Relaxed structures: Fm-3m Co(110) on F-43m AlSb(110)

3 cells of Co(110) on 1 of AlSb(110), with [1-1-2] along [1-10]; the film is strained by +1.6% and +1.6% in the plane and −1.8% along its normal. The learned potential PET-MAD placed the film on the substrate, for up to three pairs of terminations. DFT then relaxed up to 6 Å on each side of the interface, with the rest of the substrate held and the rest of the film rigid, and the same atoms of each slab alone.

The interface (Al11Co30Sb11), relaxed in r2SCAN+rVV10:
52
Lattice="4.3594 0 0 0 6.1652 0 0 0 48" pbc="T T F"
Sb 2.175 1.735 6.788
Al 4.353 0.486 7.598
Al 2.182 3.056 9.116
Sb 0.002 4.606 9.254
Al 4.359 0.02 11.414
Sb 2.181 1.57 11.369
Al 2.18 3.083 13.571
Sb 0 4.624 13.571
Al 0 0 15.751
Sb 2.18 1.541 15.751
Al 2.18 3.083 17.93
Sb 0 4.624 17.93
Al 0 0 20.11
Sb 2.18 1.541 20.11
Al 2.18 3.083 22.29
Sb 0 4.624 22.29
Al 4.359 0.009 24.438
Sb 2.181 1.515 24.422
Al 2.162 3.121 26.509
Sb 4.34 4.633 26.588
Sb 1.975 1.746 28.804
Al 0.355 5.607 29.035
Co 4.116 1.614 30.292
Co 2.574 5.764 30.311
Co 1.19 3.693 30.385
Co 3.367 3.705 31.438
Co 1.922 1.646 31.536
Co 0.408 5.73 31.53
Co 4.088 1.641 32.722
Co 2.612 5.743 32.731
Co 1.177 3.694 32.755
Co 3.352 3.689 33.929
Co 1.902 1.632 33.951
Co 0.44 5.751 33.952
Co 4.076 1.636 35.175
Co 1.169 3.689 35.183
Co 2.624 5.742 35.174
Co 1.896 1.633 36.415
Co 3.349 3.688 36.415
Co 0.443 5.743 36.415
Co 4.075 1.633 37.631
Co 1.169 3.688 37.631
Co 2.622 5.743 37.631
Co 1.896 1.633 38.847
Co 3.349 3.688 38.847
Co 0.443 5.743 38.847
Co 4.075 1.633 40.063
Co 1.169 3.688 40.063
Co 2.622 5.743 40.063
Co 1.896 1.633 41.279
Co 3.349 3.688 41.279
Co 0.443 5.743 41.279

The strained slab of Fm-3m Co(110) alone (Co30), relaxed in r2SCAN+rVV10:
30
Lattice="4.3594 0 0 0 6.1652 0 0 0 24" pbc="T T F"
Co 4.077 1.635 6.635
Co 1.171 3.69 6.635
Co 2.624 5.745 6.635
Co 1.897 1.634 7.668
Co 3.351 3.689 7.668
Co 0.444 5.744 7.668
Co 4.077 1.634 8.929
Co 1.171 3.689 8.929
Co 2.624 5.744 8.929
Co 1.897 1.634 10.14
Co 3.351 3.689 10.14
Co 0.444 5.744 10.14
Co 4.077 1.634 11.374
Co 1.171 3.69 11.374
Co 2.624 5.745 11.374
Co 1.898 1.635 12.608
Co 3.351 3.69 12.608
Co 0.445 5.745 12.608
Co 4.077 1.635 13.824
Co 1.171 3.69 13.824
Co 2.624 5.745 13.824
Co 1.898 1.635 15.04
Co 3.351 3.69 15.04
Co 0.445 5.745 15.04
Co 4.077 1.635 16.256
Co 1.171 3.69 16.256
Co 2.624 5.745 16.256
Co 1.898 1.635 17.472
Co 3.351 3.69 17.472
Co 0.445 5.745 17.472
